Relaxed structures: amorphous Hf80Mg12Sr8 oxynitride with 6% N

A learned potential made each cell by melting and quenching, and DFT then relaxed it at 0 K.

A cell of the glass, with its volume free (Hf29Mg4N4O59Sr3), relaxed in r2SCAN+rVV10:
99
Lattice="10.6767 0 0 0 10.6767 0 0 0 10.6767" pbc="T T T"
O 3.56 1.98 0.033
O 0.773 2.414 0.1
O 2.331 6.83 0.193
O 0.317 8.674 0.289
O 0.488 5.056 0.46
Hf 5.017 3.868 0.551
O 9.038 6.552 0.61
O 3.81 8.864 0.732
O 2.808 3.914 1.038
Sr 8.446 8.923 1.07
O 8.942 3.646 1.175
O 2.141 0.057 1.319
O 8.412 0.905 1.264
O 6.191 2.255 1.283
Hf 4.33 0.077 1.513
Mg 2.083 2.103 1.537
Hf 5.165 7.577 1.585
Hf 1.889 8.739 1.569
N 4.692 5.502 1.806
Hf 2.305 5.589 1.903
Hf 9.84 5.342 2.064
O 0.703 7.012 2.33
O 5.939 9.505 2.305
Hf 7.941 2.49 2.486
O 3.203 7.351 2.677
O 3.715 1.576 2.882
O 0.984 1.837 3.179
O 0.854 4.568 3.173
O 6.276 7.21 3.263
O 3.483 9.73 3.302
O 8.663 9.328 3.419
O 6.354 3.411 3.515
O 0.812 9.461 3.482
O 8.977 4.115 3.575
O 9.221 6.549 3.634
Hf 5.483 5.277 3.695
Hf 2.201 0.476 4.054
O 8.979 1.648 4.097
Hf 6.803 9.167 4.246
O 3.849 4.08 4.271
Hf 0.169 7.547 4.295
Hf 10.651 3.08 4.43
Hf 4.937 2.217 4.491
O 5.934 0.453 4.604
Hf 3.399 8.117 4.574
Hf 9.749 10.51 4.605
O 4.419 6.428 5.001
N 1.839 6.835 5.131
Hf 8.517 5.485 5.221
O 3.337 1.392 5.5
O 6.58 5.285 5.485
O 5.194 8.698 5.544
O 0.576 1.035 5.559
Hf 2.774 5.125 5.614
O 7.593 7.597 5.588
O 2.633 9.63 5.746
O 10.552 8.926 5.762
O 1.283 3.799 5.874
O 8.233 10.147 5.892
Mg 4.53 10.475 6.042
O 9.326 3.801 6.069
O 5.674 2.809 6.312
O 9.845 6.516 6.352
Hf 5.843 6.921 6.651
Sr 7.87 1.78 6.816
Mg 1.74 2.064 6.956
Hf 8.952 8.408 7.125
O 3.921 5.548 7.213
Hf 1.311 9.481 7.315
Mg 10.604 4.714 7.371
O 5.272 10.613 7.781
Hf 5.09 3.867 7.896
O 6.473 5.474 8.047
O 7.103 7.952 7.979
O 10.177 9.919 7.952
N 3.291 2.834 8.064
O 2.193 0.29 8.327
O 4.572 7.841 8.255
O 0.496 3.048 8.407
O 1.609 7.936 8.501
O 1.474 5.423 8.673
Hf 3.147 6.613 8.947
O 9.332 7.563 8.93
Hf 4.044 1.1 8.968
O 9.352 5.067 9.02
O 5.816 2.504 9.2
Hf 5.937 9.213 9.162
O 8.614 2.03 9.252
Hf 2.158 3.577 9.639
Hf 7.635 6.198 9.588
O 7.732 10.084 9.603
O 4.033 4.827 9.657
Hf 9.823 3.388 10.008
Hf 0.18 6.817 9.988
Sr 10.67 0.241 10.055
N 5.312 0.059 10.391
Hf 7.096 1.197 10.375
O 6.698 4.802 10.641
O 6.404 7.666 10.633

A cell of the glass, with its volume free (Hf29Mg5N4O60Sr3), relaxed in r2SCAN+rVV10:
101
Lattice="10.8173 0 0 0 10.8173 0 0 0 10.8173" pbc="T T T"
O 1.88 4.736 0.036
N 4.012 1.175 0.064
Hf 2.49 2.795 0.121
O 4.719 3.727 0.136
O 7.305 4.344 0.118
Mg 7.832 0.768 0.473
N 2.231 9.225 0.469
Hf 3.862 8.085 0.568
Hf 10.749 0.788 0.78
Hf 0.436 8.274 0.935
O 9.51 6.795 1.005
O 0.525 2.906 1.11
Hf 0.089 5.045 1.057
Mg 3.465 5.335 1.316
O 1.213 6.546 1.702
O 5.106 9.064 1.73
Sr 7.526 8.459 1.765
O 6.648 0.211 1.882
Hf 4.676 0.372 1.867
Hf 6.076 3.642 1.855
O 9.177 0.45 1.975
O 5.617 5.544 1.971
O 2.817 3.629 2.27
O 3.459 7.171 2.401
O 1.13 0.971 2.519
O 7.704 2.665 2.528
O 4.845 2.201 2.702
O 0.042 9.058 2.698
O 10.322 4.438 2.895
Hf 1.039 2.96 3.155
Hf 7.816 0.689 3.474
N 3.721 10.453 3.474
Mg 1.955 6.635 3.639
Mg 8.833 3.452 3.847
O 6.219 7.913 3.826
Hf 4.223 8.495 3.752
Mg 5.835 5.994 3.967
O 8.467 9.618 4.044
O 5.713 4.077 4.083
Hf 1.913 0.025 4.153
Hf 3.829 3.399 4.259
O 1.834 4.658 4.324
O 0.096 6.82 4.367
O 2.249 2.049 4.613
O 2.039 8.672 4.593
Hf 10.313 8.74 4.67
O 10.571 2.909 4.799
O 4.027 6.473 4.798
O 6.304 10.761 4.766
O 8.359 1.808 5.069
Hf 10.769 5.025 5.135
O 8.674 4.863 5.189
O 10.816 10.76 5.153
Hf 7.001 8.923 5.384
O 4.523 2.006 5.634
O 8.687 7.843 5.692
O 4.541 8.912 5.862
O 6.454 6.075 6.004
O 2.738 0.033 6.152
Sr 6.697 3.312 6.245
Hf 4.929 0.143 6.325
Hf 10.042 1.481 6.293
O 3.501 4.147 6.364
O 0.324 8.475 6.64
Hf 2.35 8.787 6.647
Hf 4.465 5.954 6.698
Hf 8.395 6.164 6.755
Hf 2.735 2.216 6.968
O 10.397 5.572 7.003
O 0.802 2.306 7.166
N 6.639 9.737 7.316
O 2.87 6.987 7.351
O 6.08 1.434 7.59
O 9.518 10.68 7.645
O 8.654 2.363 7.747
O 3.809 0.823 8.162
O 5.536 6.818 8.313
Hf 7.682 0.465 8.355
O 5.457 4.112 8.388
O 8.654 7.799 8.352
O 1.663 9.602 8.411
O 7.951 5.181 8.53
Hf 10.476 9.05 8.508
Sr 1.462 5.38 8.592
O 2.945 3.075 8.908
Hf 6.343 8.555 8.978
Hf 4.984 2.274 9.266
Hf 8.496 3.317 9.572
O 0.06 7.341 9.672
O 4.554 9.182 9.705
Hf 2.861 10.55 9.807
O 6.919 1.899 9.917
Hf 5.78 5.418 9.916
Hf 8.93 6.49 9.904
O 7.452 10.062 9.96
O 9.985 4.677 10.075
O 1.455 1.144 10.245
O 9.387 1.737 10.428
O 4.067 6.311 10.508
O 7.022 7.159 10.452
O 10.367 9.807 10.55

A cell of the glass, with its volume free (Hf30Mg4N4O61Sr3), relaxed in r2SCAN+rVV10:
102
Lattice="10.8212 0 0 0 10.8212 0 0 0 10.8212" pbc="T T T"
Mg 2.889 6.109 0.071
Hf 8.657 2.762 0.2
O 4.486 4.959 0.161
O 10.037 9.641 0.197
O 1.822 10.573 0.185
O 7.134 4.08 0.424
O 4.816 2.526 0.683
O 6.499 0.297 0.817
Hf 10.777 5.596 0.806
O 8.933 6.388 0.861
Hf 8.125 9.848 0.913
Hf 0.083 0.372 1.138
Hf 3.232 9.112 1.147
O 8.912 0.966 1.373
O 6.296 6.219 1.438
O 0.578 7.395 1.489
Hf 3.103 1.907 1.578
O 5.141 8.839 1.606
O 9.606 3.977 1.767
Hf 5.422 4.11 1.85
O 3.338 6.906 1.922
O 3.932 0.224 2.022
O 1.188 1.587 2.425
Hf 8.055 5.672 2.407
O 1.202 4.709 2.508
O 2.068 9.35 2.736
N 7.729 9.392 2.802
Hf 5.786 10.566 2.825
O 3.598 3.299 2.891
O 7.143 3.895 3.041
Hf 5.221 7.356 2.961
O 10.553 10.27 3.129
Hf 0.085 3.209 3.279
Hf 0.481 8.237 3.323
O 4.848 5.294 3.38
O 9.401 6.771 3.504
Hf 2.816 5.535 3.588
Mg 8.755 0.184 3.697
O 9.358 1.983 3.941
O 6.921 6.72 3.954
N 6.429 1.183 4.155
O 1.197 6.612 4.295
O 3.811 7.227 4.415
N 5.427 9.263 4.397
Hf 1.196 0.311 4.533
Hf 7.583 2.741 4.623
Hf 7.98 8.351 4.627
O 10.116 4.248 4.787
O 1.152 2.333 4.913
O 3.118 0.241 5.01
O 1.495 9.075 5.136
O 9.971 8.279 5.222
Hf 10.233 6.15 5.311
Sr 3.91 2.521 5.402
Hf 3.549 8.991 5.393
O 8.119 10.252 5.439
O 3.017 4.846 5.576
O 6.414 3.836 5.917
Sr 5.607 6.06 6.07
Hf 6.222 10.46 6.073
O 0.058 0.046 6.196
Mg 10.563 2.868 6.216
O 6.934 8.156 6.425
O 8.791 5.891 6.595
O 8.627 2.465 6.698
O 5.772 1.485 6.838
O 3.093 7.433 6.803
Hf 0.36 8.941 6.867
O 0.482 6.757 7.047
O 4.495 9.576 7.096
Hf 2.203 5.518 7.283
Hf 6.874 2.847 7.637
O 0.353 4.249 7.587
O 9.532 8.828 8.05
O 6.996 10.345 8.037
Sr 9.376 0.485 8.142
O 2.745 3.66 8.216
O 1.095 1.421 8.326
O 1.8 9.48 8.302
Hf 9.761 5.743 8.421
Hf 7.549 8.238 8.352
Hf 3.688 8.144 8.621
O 5.798 4.225 8.749
O 3.212 6.113 8.88
O 4.462 1.46 9.043
O 5.548 7.369 8.961
N 7.975 6.377 9.099
Hf 2.587 0.411 9.2
Hf 0.882 3.185 9.37
O 7.57 1.847 9.451
Hf 5.961 0.131 9.707
Hf 4.111 3.414 9.659
O 9.735 4.085 9.776
O 0.076 6.619 9.782
O 4.203 9.888 9.898
Hf 6.401 5.803 10.118
O 7.165 9.161 10.156
O 2.564 8 10.413
Mg 0.581 8.358 10.405
O 2.464 2.201 10.458
O 10.56 1.856 10.577
O 1.539 4.621 10.665

A cell of the glass, with its volume free (Hf30Mg4N4O61Sr3), relaxed in r2SCAN+rVV10:
102
Lattice="10.9193 0 0 0 10.9193 0 0 0 10.9193" pbc="T T T"
Hf 6.16 0.239 0.18
O 1.495 5.42 0.225
Hf 3.21 1.507 0.537
O 8.832 5.316 0.625
Mg 8.927 8.906 0.632
O 5.465 4.726 0.689
Hf 2.018 7.422 0.683
O 7.249 2.135 0.972
Hf 0.56 10.539 0.99
Hf 3.43 4.673 1.081
O 9.977 1.295 1.193
Hf 10.701 5.011 1.312
Mg 7.035 6.366 1.333
O 4.408 10.789 1.351
N 7.445 10.262 1.511
O 0.14 7.012 1.61
O 2.092 9.261 1.565
O 1.763 0.95 2.035
N 4.172 2.613 1.968
Hf 6.032 3.52 2.103
O 2.924 6.433 2.148
O 1.685 3.795 2.216
O 8.41 7.725 2.225
O 10.207 9.699 2.299
O 5.789 7.684 2.356
Hf 8.305 0.982 2.469
Hf 0.384 2.315 2.816
O 7.077 5.127 2.901
O 10.071 4.053 2.978
Hf 3.544 10.224 3.083
O 4.391 4.682 3.184
Hf 10.184 7.93 3.273
Hf 7.084 9.049 3.322
Hf 4.44 6.734 3.401
O 7.385 2.575 3.492
O 9.86 1.318 3.826
Hf 3.113 3.071 3.885
O 3.414 8.389 4.041
O 5.334 9.975 3.98
O 7.778 10.87 4.14
O 3.467 0.938 4.244
Hf 8.337 4.355 4.231
O 1.335 2.24 4.48
O 0.693 7.226 4.504
O 9.158 6.255 4.638
O 9.11 8.907 4.73
O 2.062 4.78 4.826
O 0.63 10.066 4.917
Mg 0.197 5.35 5.034
Sr 5.845 1.387 5.162
O 6.712 8.056 5.168
Hf 9.641 10.87 5.218
O 4.62 6.524 5.396
Mg 1.943 0.63 5.636
O 4.085 3.306 5.665
O 7.082 4.166 5.726
O 9.878 3.913 5.759
Hf 4.777 8.703 5.895
Hf 1.335 8.459 5.995
Hf 8.446 7.537 6.146
Hf 3.386 5.173 6.184
O 3.012 9.632 6.233
O 8.359 1.048 6.554
O 10.828 0.996 6.556
O 2.457 7 6.896
O 10.38 7.687 6.937
O 5.52 10.492 6.853
Hf 9.691 2.621 7.219
O 2.466 0.995 7.543
O 7.902 9.175 7.481
O 6.194 2.239 7.596
Hf 6.695 4.181 7.588
O 7.693 6.32 7.685
Hf 7.089 0.198 7.893
O 4.923 5.051 7.93
N 4.903 7.938 7.941
O 0.822 9.605 7.874
O 2.476 4.851 8.11
O 0.533 2.882 8.18
Sr 3.896 2.674 8.271
Hf 0.761 0.63 8.446
Hf 3.586 6.606 8.732
Sr 3.63 10.053 8.678
N 8.452 3.744 8.789
Hf 6.74 8.001 8.836
Hf 10.861 8.052 8.918
O 9.808 1.203 9.075
O 10.694 5.921 9.179
Hf 1.091 4.288 9.45
Hf 8.667 5.747 9.599
O 1.93 7.81 9.564
O 6.207 9.774 9.632
O 7.414 1.046 9.695
O 8.94 7.855 9.685
O 4.543 1.107 10.025
O 6.859 6.594 10.236
O 1.68 0.484 10.302
Hf 8.872 2.333 10.371
O 2.745 3.294 10.469
O 10.695 9.375 10.517
O 3.724 6.456 10.704
O 10.615 3.513 10.831

A cell of the glass, with its volume free (Hf30Mg5N4O62Sr3), relaxed in r2SCAN+rVV10:
104
Lattice="11.0839 0 0 0 11.0839 0 0 0 11.0839" pbc="T T T"
O 8.994 1.171 0.005
O 4.469 3.932 0.028
O 4.564 0.878 0.091
O 8.52 8.661 0.31
Sr 1.52 2.347 0.36
O 2.281 0.039 0.813
Sr 2.536 6.449 0.857
O 0.484 8.699 1.014
O 7.013 10.741 0.957
O 9.527 6.553 1.242
O 5.791 7.092 1.266
O 4.353 9.589 1.299
Hf 7.541 1.552 1.56
O 8.896 3.103 1.74
O 6.322 4.646 1.85
Mg 4.579 3.529 1.969
Hf 8.459 5.043 2.012
Hf 6.204 9.082 2.009
Hf 9.748 8.45 2.103
Mg 1.183 10.268 2.067
Hf 4.121 0.416 2.201
O 3.14 2.244 2.317
O 5.723 1.933 2.433
O 0.509 2.298 2.581
O 3.77 5.235 2.873
O 10.52 10.226 2.889
O 7.988 9.026 3.059
Hf 5.704 6.093 3.212
O 2.542 10.905 3.45
O 9.839 4.73 3.539
O 8.12 1.527 3.58
Hf 9.934 2.689 3.626
O 7.676 6.016 3.575
N 5.652 10.576 3.559
O 5.636 8.006 3.808
O 10.304 7.655 3.866
Hf 2.011 1.825 4.011
Hf 6.184 1.359 4.462
O 0.008 1.181 4.65
O 1.709 3.684 4.705
O 4.188 1.931 4.78
Hf 3.204 4.905 4.888
O 5.307 5.121 4.946
Hf 9.366 6.283 4.889
Hf 10.704 10.299 4.886
Sr 3.709 9.081 4.97
Hf 7.095 9.349 4.974
O 2.459 6.671 5.147
O 1.175 9.259 5.512
O 9.709 3.078 5.646
O 7.972 7.571 5.614
O 9.013 9.795 5.766
O 6.815 0.106 5.945
O 6.365 2.661 6.132
N 2.025 1.377 6.332
O 10.608 6.147 6.44
Hf 0.126 2.025 6.634
Hf 1.309 7.252 6.717
O 3.794 4.051 6.793
Hf 5.906 4.482 6.801
O 7.737 5.314 6.75
O 6.078 8.781 6.752
Hf 3.893 1.814 6.873
O 3.922 10.863 6.894
N 10.872 0.09 7.096
Mg 9.348 4.229 7.266
Hf 1.868 10.401 7.275
Mg 7.435 1.441 7.392
N 2.874 8.453 7.37
O 5.226 6.399 7.49
Hf 7.17 7.195 7.457
Mg 5.73 10.453 7.719
Hf 9.61 9.757 7.789
O 0.204 3.578 7.889
O 0.317 8.675 7.962
O 1.961 5.823 8.068
O 5.63 1.278 8.287
O 8.579 2.657 8.355
O 8.763 7.963 8.467
O 7.874 10.712 8.528
Hf 4.194 7.811 8.651
O 3.37 2.544 8.913
O 5.62 4.164 8.881
Hf 3.436 4.602 8.942
O 9.356 5.154 9.055
Hf 0.326 4.988 9.288
O 5.024 9.505 9.336
O 1.924 10.544 9.29
O 6.86 6.796 9.594
O 10.197 10.052 9.814
Hf 5.201 2.305 9.944
O 4.172 6.225 10.018
O 11.03 6.938 10.028
Hf 0.741 8.825 10.036
Hf 8.819 3.235 10.211
Hf 8.869 6.811 10.249
O 2.73 8.325 10.341
O 1.993 4.629 10.396
Hf 8.355 10.499 10.469
O 10.696 3.606 10.65
Hf 3.539 10.254 10.567
Hf 5.899 5.491 10.915
O 6.921 2.591 10.963
O 7.951 5.036 11.04

A cell of the glass, with its volume free (Hf30Mg4N4O61Sr3), relaxed in r2SCAN+rVV10:
102
Lattice="10.9404 0 0 0 10.9404 0 0 0 10.9404" pbc="T T T"
O 7.554 10.474 0.239
O 7.947 4.527 0.33
Hf 2.225 7.581 0.347
O 0.616 4.063 0.486
O 3.474 3.446 0.641
O 1.093 9.261 0.594
Sr 4.935 10.104 0.622
O 0.237 0.587 0.916
Hf 9.79 5.194 0.985
O 5.78 1.753 1.121
Mg 0.137 2.393 1.321
Mg 7.418 3.003 1.356
O 0.763 6.412 1.37
Hf 8.415 9.06 1.435
O 8.818 7.017 1.52
Sr 6.142 6.182 1.644
O 9.351 3.106 1.806
O 3.369 6.296 1.785
Hf 2.007 4.769 1.884
O 6.506 8.529 1.892
O 2.803 8.821 2.096
Hf 4.097 2.307 2.227
O 2.739 0.895 2.306
O 10.179 9.109 2.396
Hf 1.292 10.3 2.357
O 6.234 3.999 2.583
Mg 6.541 0.822 2.926
O 0.747 3.179 3.035
O 9.879 5.316 3.038
O 7.87 10.371 3.24
O 5.042 10.457 3.151
O 3.24 3.731 3.292
Hf 9.937 7.323 3.375
Hf 2.898 7.407 3.485
O 7.963 2.037 3.765
Hf 9.698 3.445 3.824
O 1.771 5.606 3.847
O 0.096 0.071 3.891
O 4.907 7.484 3.908
Hf 6.304 9.003 3.949
O 5.172 1.937 3.952
O 8.064 7.806 4.058
O 0.883 7.975 4.166
Hf 6.444 3.551 4.467
O 2.507 10.063 4.46
Hf 9.135 0.364 4.613
Hf 1.826 3.53 4.752
Hf 4.043 0.385 4.873
O 8.232 4.335 5.045
O 5.214 4.975 5.196
O 10.266 2.081 5.292
O 0.078 4.419 5.372
O 9.942 6.718 5.424
O 2.958 7.214 5.533
O 9.623 9.512 5.456
Hf 0.764 9.712 5.507
O 5.822 10.576 5.485
O 3.075 2.199 5.724
Hf 1.079 6.401 5.816
Hf 4.854 6.842 5.978
N 6.373 8.232 6.104
Hf 8.394 7.867 6.215
O 2.444 4.747 6.329
O 5.936 2.747 6.404
O 8.456 0.857 6.503
O 0.891 0.343 6.739
Hf 9.413 4.842 6.662
Hf 4.206 3.863 6.842
O 0.935 8.248 6.923
O 3.764 10.843 6.958
Hf 10.308 1.576 7.411
Hf 5.464 9.72 7.359
O 0.141 5.798 7.612
N 8.304 6.238 7.639
O 4.092 8.176 7.607
Hf 7.26 2.05 7.663
O 4.846 5.635 7.682
N 8.922 3.303 7.938
O 9.034 8.806 7.911
Hf 2.569 1.114 8.145
O 6.594 0.279 8.356
Mg 2.277 8.727 8.373
O 0.889 2.267 8.484
N 3.536 3.022 8.512
Hf 10.179 7.309 8.764
O 9.584 0.411 9
O 6.284 8.777 9.053
O 1.669 10.477 9.086
Sr 1.527 4.503 9.157
O 6.463 3.181 9.268
Hf 7.72 4.973 9.327
Hf 4.721 7.036 9.264
Hf 7.963 9.955 9.304
O 1.012 7.707 9.553
O 3.946 0.809 9.805
O 9.608 5.835 9.964
O 3.152 6.075 10.044
Hf 4.65 2.589 10.1
O 6.265 6.118 10.093
O 3.709 8.54 10.249
Hf 0.096 10.37 10.259
O 9.485 8.921 10.409
